Relaxed surfaces of CrSBr (Pmmn)

Miller indices refer to the conventional cell with roughly a = 3.5 Å, b = 4.8 Å, c = 8.4 Å. A slab's termination, or an adsorbate's site, needn't be the most stable one. Unless it was free, the lattice is the bulk crystal's, which may come from another functional.

A (001) slab (4 Br, 4 Cr and 4 S atoms, net moment 12 μB), relaxed in r2SCAN+rVV10:
12
Lattice="3.5267 0 0 0 4.7445 0 0 0 27.8171" pbc="T T F"
Br 2.645 1.186 7.12
Cr 0.882 1.186 8.903
S 0.882 3.558 9.319
S 2.645 1.186 10.516
Cr 2.645 3.558 10.929
Br 0.882 3.558 12.708
Br 2.645 1.186 15.109
Cr 0.882 1.186 16.888
S 0.882 3.558 17.301
S 2.645 1.186 18.499
Cr 2.645 3.558 18.914
Br 0.882 3.558 20.697
